Relaxed structures: Fm-3m Au(111) on Fm-3m Rb2Se(111)

4 cells of Au(111) on 1 of Rb2Se(111), with [01-1] along [10-1]; the film is strained by −2.8% and −2.8% in the plane and +3.8% along its normal. The learned potential PET-MAD placed the film on the substrate, for up to three pairs of terminations. DFT then relaxed up to 6 Å on each side of the interface, with the rest of the substrate held and the rest of the film rigid, and the same atoms of each slab alone.

The interface (20 Au, 8 Rb and 4 Se atoms), relaxed in r2SCAN+rVV10:
32
Lattice="5.6517 0 0 -2.8258 4.8945 0 0 0 43.2" pbc="T T F"
Rb -0.002 3.27 6.909
Se -0.003 0.01 8.081
Rb 2.827 1.638 9.287
Rb 0 0 11.583
Se 2.826 1.632 12.737
Rb 0 3.263 13.89
Rb 2.826 1.632 16.198
Se 0 3.263 17.351
Rb 0 0 18.505
Rb 0.029 3.27 20.888
Se 0.039 0.01 21.964
Rb 2.864 1.641 23.157
Au 0.465 0.228 26.126
Au -0.946 2.677 26.223
Au 3.292 0.219 26.27
Au 1.872 2.68 26.274
Au 1.854 1.06 28.728
Au 4.69 1.063 28.722
Au 3.274 3.516 28.721
Au 0.445 3.509 28.753
Au 0.453 1.881 31.179
Au 3.279 1.881 31.179
Au -0.96 4.328 31.179
Au 1.866 4.328 31.179
Au 0.458 0.247 33.65
Au 3.284 0.247 33.65
Au -0.955 2.694 33.65
Au 1.871 2.694 33.65
Au 1.871 1.064 36.184
Au 4.697 1.064 36.184
Au 0.458 3.511 36.184
Au 3.284 3.511 36.184

The slab of Fm-3m Rb2Se(111) alone (8 Rb and 4 Se atoms), relaxed in r2SCAN+rVV10:
12
Lattice="5.6517 0 0 -2.8258 4.8945 0 0 0 30.24" pbc="T T F"
Rb -0.002 3.27 6.989
Se -0.003 0.01 8.161
Rb 2.827 1.638 9.368
Rb 0 0 11.663
Se 2.826 1.632 12.817
Rb 0 3.263 13.971
Rb 2.826 1.632 16.278
Se 0 3.263 17.432
Rb 0 0 18.585
Rb -0.007 3.276 20.871
Se 5.636 0.001 22.074
Rb 2.812 1.625 23.251

The strained slab of Fm-3m Au(111) alone (20 Au atoms), relaxed in r2SCAN+rVV10:
20
Lattice="5.6517 0 0 -2.8258 4.8945 0 0 0 23.04" pbc="T T F"
Au 0.508 0.214 6.589
Au 3.334 0.214 6.59
Au -0.905 2.661 6.59
Au 1.921 2.661 6.59
Au 1.897 1.048 9.079
Au 4.723 1.048 9.079
Au 0.484 3.495 9.079
Au 3.31 3.496 9.079
Au 0.482 1.874 11.525
Au 3.307 1.874 11.525
Au -0.931 4.321 11.525
Au 1.895 4.321 11.525
Au 0.487 0.24 13.996
Au 3.312 0.24 13.996
Au -0.926 2.687 13.996
Au 1.899 2.687 13.996
Au 1.899 1.057 16.53
Au 4.725 1.057 16.53
Au 0.486 3.504 16.53
Au 3.312 3.504 16.53
